Relaxed structures: InP/In0.5625Ga0.4375As on In0.5625Ga0.4375As(001)

Each layer is strained to the substrate's lattice, and an alloy is one quasirandom cell.

A superlattice of the two layers (As24Ga11In37P24), relaxed in r2SCAN:
96
Lattice="8.3382 0 0 0 8.3382 0 0 0 35.3056" pbc="T T T"
In 4.183 4.19 0.732
In 8.323 4.189 0.718
In 4.183 8.318 0.733
In 8.323 8.318 0.679
P 2.08 4.17 2.177
P 6.257 4.186 2.21
P 2.071 8.336 2.164
P 6.267 8.318 2.197
In 2.08 2.08 3.648
In 6.258 2.08 3.653
In 2.08 6.256 3.652
In 6.258 6.256 3.689
P 0.002 2.083 5.128
P 4.167 2.081 5.121
P 0.009 6.253 5.142
P 4.159 6.254 5.135
In 0.002 0.002 6.604
In 4.166 0.002 6.602
In 0.003 4.165 6.603
In 4.166 4.165 6.601
P 2.084 0 8.074
P 2.083 4.167 8.077
P 6.255 4.168 8.073
P 6.254 8.337 8.07
In 2.08 2.081 9.544
In 6.258 2.081 9.544
In 2.08 6.255 9.545
In 6.258 6.255 9.545
P 0.002 2.073 11.023
P 4.168 2.082 11.003
P 0.001 6.262 11.028
P 4.169 6.254 11.009
In 0.004 0.002 12.52
In 4.166 0.002 12.474
In 0.004 4.165 12.481
In 4.166 4.165 12.47
P 2.09 4.166 13.949
P 6.249 4.157 13.934
P 2.11 0.002 13.981
P 6.23 0.009 13.966
In 2.111 2.099 15.442
In 6.228 2.098 15.438
In 2.112 6.239 15.434
In 6.23 6.238 15.396
P 8.322 6.267 16.834
P 8.337 2.067 16.869
P 4.191 6.162 16.935
P 4.171 2.178 16.97
Ga 4.188 4.187 18.293
In 8.319 4.182 18.28
In 4.188 8.325 18.343
In 8.316 8.321 18.339
As 2.175 4.248 19.712
As 6.164 4.167 19.785
As 2.082 8.248 19.883
As 6.252 0.008 19.956
Ga 6.234 2.145 21.242
Ga 2.101 6.189 21.212
Ga 6.236 6.199 21.216
In 2.098 2.138 21.269
As 8.335 6.148 22.566
As 4.171 6.159 22.592
As 4.282 2.18 22.72
As 8.221 2.188 22.692
Ga 4.206 4.211 24.095
Ga 8.299 4.21 24.086
In 4.206 8.299 24.113
In 8.293 8.298 24.112
As 2.084 4.178 25.398
As 6.252 4.279 25.519
As 2.091 0.01 25.614
As 6.238 8.234 25.735
In 2.109 2.162 27.084
In 6.236 2.15 27.09
In 2.107 6.194 27.077
Ga 6.24 6.191 27.083
As 8.234 6.219 28.494
As 0.005 2.104 28.618
As 4.281 6.135 28.581
As 4.172 2.21 28.706
Ga 4.216 4.215 30.134
In 8.304 4.205 30.143
In 4.21 8.303 30.084
In 8.293 8.29 30.092
As 2.188 4.287 31.542
As 2.085 8.222 31.597
As 6.247 0.001 31.725
As 6.161 4.175 31.669
In 2.104 2.1 33.003
Ga 2.107 6.24 33.033
Ga 6.229 2.099 33.059
Ga 6.232 6.243 33.057
As 0.006 6.232 34.379
As 4.163 6.255 34.426
As 4.252 2.083 34.5
As 8.251 2.104 34.452
